Relaxed structures: P4mm PbTiO3(210) on P4/nmm SrHBr(001)

1 cell of PbTiO3(210) on 2 of SrHBr(001), with [001] along [100]; the film is strained by +1.9% and −3.3% in the plane and +0.8% along its normal. The learned potential PET-MAD placed the film on the substrate, for up to three pairs of terminations. DFT then relaxed up to 6 Å on each side of the interface, with the rest of the substrate held and the rest of the film rigid, and the same atoms of each slab alone.

The interface (12 Br, 12 H, 33 O, 11 Pb, 12 Sr and 11 Ti atoms), relaxed in r2SCAN+rVV10:
91
Lattice="4.2132 0 0 0 8.4264 0 0 0 53.76" pbc="T T F"
Br 2.106 0.003 6.869
Br 2.106 4.216 6.869
Sr 0.001 2.108 8.146
Sr 0.001 6.322 8.146
H 0.002 0.003 9.483
H 2.102 2.108 9.482
H 0.002 4.216 9.483
H 2.102 6.321 9.482
Sr 2.1 0.002 10.832
Sr 2.1 4.216 10.832
Br 0 2.107 12.009
Br 0 6.32 12.009
Br 2.107 0 14.205
Br 2.107 4.213 14.205
Sr 0 2.107 15.367
Sr 0 6.32 15.367
H 0 0 16.729
H 2.107 2.107 16.729
H 0 4.213 16.729
H 2.107 6.32 16.729
Sr 2.107 0 18.09
Sr 2.107 4.213 18.09
Br 0 2.107 19.252
Br 0 6.32 19.252
Br 2.107 0 21.448
Br 2.107 4.213 21.448
Sr 0.001 2.1 22.597
Sr 0.002 6.323 22.612
H 4.205 4.195 23.887
H 2.109 6.365 23.933
H 0.016 0.018 24.031
H 2.108 2.06 23.975
Sr 2.087 4.228 25.259
Sr 2.139 8.399 25.362
Br 0.009 6.219 26.35
Br 4.205 2.251 26.435
O 2.083 4.153 28.029
Ti 3.789 4.253 28.508
O 3.903 0.068 28.556
Pb 1.508 1.396 29.297
O 3.995 5.767 29.419
O 4.009 3.163 29.94
Ti 3.7 7.565 30.049
O 1.889 7.559 30.243
O 4.124 0.764 31.096
Pb 1.504 5.129 31.103
O 1.953 2.449 31.824
Ti 3.718 2.425 31.901
O 4.082 6.658 31.961
O 4.093 4.132 32.71
Pb 1.474 8.331 32.767
O 4.051 1.609 33.647
O 1.932 5.824 33.646
Ti 3.714 5.822 33.647
Pb 1.47 3.293 34.524
O 4.081 7.509 34.523
O 1.932 0.768 35.401
Ti 3.714 0.766 35.402
O 4.051 4.98 35.402
O 4.081 2.453 36.279
Pb 1.47 6.663 36.279
O 1.932 4.138 37.157
Ti 3.714 4.136 37.157
O 4.051 8.35 37.157
Pb 1.47 1.607 38.035
O 4.081 5.824 38.034
O 4.051 3.294 38.913
O 1.932 7.509 38.912
Ti 3.714 7.507 38.913
O 4.081 0.768 39.79
Pb 1.47 4.978 39.79
O 1.932 2.453 40.668
Ti 3.714 2.451 40.668
O 4.051 6.665 40.668
O 4.081 4.138 41.545
Pb 1.47 8.348 41.546
O 1.932 5.805 42.368
Ti 3.688 5.851 42.408
O 4.064 1.65 42.455
Pb 1.5 3.268 43.159
O 4.064 7.515 43.221
O 4.038 4.952 44.126
Ti 3.747 0.606 44.265
O 1.923 0.799 44.316
O 4.027 2.283 45.374
Ti 3.662 4.131 45.725
Pb 1.34 6.511 45.675
O 1.86 3.846 45.839
O 4.056 8.219 45.875
Pb 1.642 1.551 46.502
O 4.039 5.38 46.905

The strained slab of P4mm PbTiO3(210) alone (33 O, 11 Pb and 11 Ti atoms), relaxed in r2SCAN+rVV10:
55
Lattice="4.2132 0 0 0 8.4264 0 0 0 32" pbc="T T F"
O 2.056 4.016 6.614
O 3.875 0.204 7.034
Ti 3.759 4.23 7.052
Pb 1.568 1.376 7.677
O 3.994 5.838 7.717
O 4.015 3.234 8.514
Ti 3.701 7.606 8.476
O 1.891 7.598 8.669
O 4.108 0.763 9.579
Pb 1.49 5.116 9.597
O 1.949 2.454 10.325
Ti 3.714 2.415 10.388
O 4.063 6.629 10.387
O 4.105 4.128 11.213
Pb 1.464 8.334 11.22
O 4.053 1.6 12.12
O 1.933 5.814 12.12
Ti 3.716 5.812 12.12
Pb 1.471 3.283 12.998
O 4.082 7.5 12.997
O 1.933 0.758 13.875
Ti 3.716 0.756 13.876
O 4.053 4.97 13.876
O 4.082 2.444 14.752
Pb 1.471 6.654 14.753
O 1.933 4.129 15.63
Ti 3.716 4.127 15.631
O 4.053 8.341 15.631
Pb 1.471 1.598 16.508
O 4.082 5.814 16.508
O 4.053 3.285 17.386
O 1.933 7.5 17.386
Ti 3.716 7.497 17.386
O 4.082 0.758 18.263
Pb 1.471 4.969 18.264
O 1.933 2.444 19.141
Ti 3.716 2.442 19.142
O 4.053 6.656 19.142
O 4.082 4.129 20.019
Pb 1.471 8.339 20.019
O 1.933 5.796 20.841
O 4.066 1.64 20.929
Ti 3.689 5.841 20.881
Pb 1.501 3.258 21.632
O 4.066 7.506 21.695
O 4.039 4.942 22.599
Ti 3.748 0.596 22.739
O 1.924 0.79 22.79
O 4.028 2.274 23.847
Pb 1.341 6.502 24.149
Ti 3.664 4.121 24.199
O 1.862 3.837 24.312
O 4.058 8.21 24.348
Pb 1.643 1.542 24.975
O 4.041 5.371 25.378

The interface (12 Br, 12 H, 33 O, 11 Pb, 12 Sr and 11 Ti atoms), relaxed in r2SCAN+rVV10:
91
Lattice="4.2132 0 0 0 8.4264 0 0 0 53.76" pbc="T T F"
Br 2.106 0.003 6.693
Br 2.106 4.216 6.693
Sr 0.001 2.108 7.969
Sr 0.001 6.322 7.969
H 0.002 0.003 9.306
H 2.102 2.108 9.306
H 0.002 4.216 9.306
H 2.102 6.321 9.306
Sr 2.1 0.002 10.656
Sr 2.1 4.216 10.656
Br 0 2.107 11.832
Br 0 6.32 11.832
Br 2.107 0 14.029
Br 2.107 4.213 14.029
Sr 0 2.107 15.191
Sr 0 6.32 15.191
H 0 0 16.552
H 2.107 2.107 16.552
H 0 4.213 16.552
H 2.107 6.32 16.552
Sr 2.107 0 17.913
Sr 2.107 4.213 17.913
Br 0 2.107 19.076
Br 0 6.32 19.076
Br 2.107 0 21.272
Br 2.107 4.213 21.272
Sr 0.004 2.165 22.411
Sr 0.009 6.252 22.46
H 0.008 0.034 23.662
H 2.11 2.16 23.792
H 2.122 6.264 23.758
H 0.009 4.163 23.904
Sr 2.117 0.006 24.862
Sr 2.125 4.17 25.435
Br 0.034 6.417 26.101
Br 0.005 1.935 26.344
O 2.16 4.279 28.077
Pb 3.979 8.026 28.812
O 2.094 1.294 29.404
Pb 3.622 3.003 29.418
O 4.187 5.624 29.418
Ti 1.763 5.395 29.456
O 2.108 7.201 29.927
O 0.005 0.297 31.039
Ti 1.831 0.472 31.04
O 2.135 4.47 30.995
O 2.149 1.981 32.054
Pb 3.832 6.247 32.052
O 0.039 3.716 32.84
Ti 1.797 3.672 32.808
O 2.155 7.839 32.776
Pb 3.785 1.191 33.669
O 2.189 5.364 33.678
O 2.161 2.841 34.554
O 0.041 7.056 34.553
Ti 1.823 7.054 34.554
O 2.19 0.315 35.431
Pb 3.792 4.525 35.431
O 0.041 2 36.309
Ti 1.823 1.998 36.309
O 2.161 6.212 36.309
O 2.19 3.685 37.186
Pb 3.792 7.896 37.187
O 2.161 1.156 38.065
O 0.041 5.371 38.064
Ti 1.823 5.369 38.065
Pb 3.792 2.84 38.942
O 2.19 7.056 38.941
O 0.041 0.315 39.82
Ti 1.823 0.313 39.82
O 2.161 4.527 39.82
O 2.19 2 40.697
Pb 3.792 6.21 40.698
O 0.041 3.685 41.575
Ti 1.823 3.683 41.576
O 2.161 7.897 41.576
Pb 3.784 1.158 42.488
O 2.223 5.369 42.477
O 2.173 2.866 43.31
Ti 1.822 7.083 43.312
O 0.061 7.038 43.36
O 2.215 0.309 44.113
Pb 3.808 4.37 44.098
O 4.208 1.889 45.03
Ti 1.802 1.888 45.226
O 2.121 6.265 45.178
O 2.091 3.649 45.98
Pb 3.884 8.122 46.041
Ti 1.864 5.263 46.638
O 1.982 0.859 46.668
O 0.161 5.463 47.074

The strained slab of P4mm PbTiO3(210) alone (33 O, 11 Pb and 11 Ti atoms), relaxed in r2SCAN+rVV10:
55
Lattice="4.2132 0 0 0 8.4264 0 0 0 32" pbc="T T F"
O 2.146 4.155 6.614
Pb 3.97 7.968 7.004
O 2.155 1.312 7.649
O 4.174 5.681 7.706
Ti 1.765 5.391 7.803
Pb 3.644 3.017 7.869
O 2.119 7.245 8.116
O 0.021 0.274 9.195
Ti 1.852 0.474 9.249
O 2.151 4.582 9.405
O 2.16 2.002 10.287
Pb 3.847 6.254 10.359
O 2.164 7.848 11.042
Ti 1.805 3.669 11.127
O 0.046 3.71 11.15
Pb 3.767 1.178 11.944
O 2.204 5.363 12.011
O 2.174 2.84 12.851
O 0.054 7.054 12.85
Ti 1.837 7.052 12.851
O 2.204 0.313 13.728
Pb 3.805 4.523 13.728
O 0.054 1.998 14.606
Ti 1.837 1.996 14.606
O 2.174 6.21 14.606
O 2.204 3.683 15.483
Pb 3.805 7.894 15.484
O 2.174 1.154 16.362
O 0.054 5.369 16.361
Ti 1.837 5.367 16.362
Pb 3.805 2.838 17.239
O 2.204 7.054 17.238
O 0.054 0.313 18.117
Ti 1.837 0.311 18.117
O 2.174 4.525 18.117
O 2.204 1.998 18.994
Pb 3.805 6.208 18.995
O 0.054 3.683 19.872
Ti 1.837 3.681 19.873
O 2.174 7.895 19.873
Pb 3.797 1.156 20.785
O 2.236 5.367 20.774
O 2.186 2.864 21.607
Ti 1.835 7.081 21.609
O 0.074 7.036 21.657
O 2.228 0.307 22.41
Pb 3.821 4.369 22.395
O 0.008 1.887 23.327
Ti 1.815 1.886 23.523
O 2.134 6.263 23.475
O 2.104 3.647 24.277
Pb 3.897 8.12 24.338
Ti 1.877 5.261 24.935
O 1.995 0.857 24.965
O 0.174 5.46 25.371
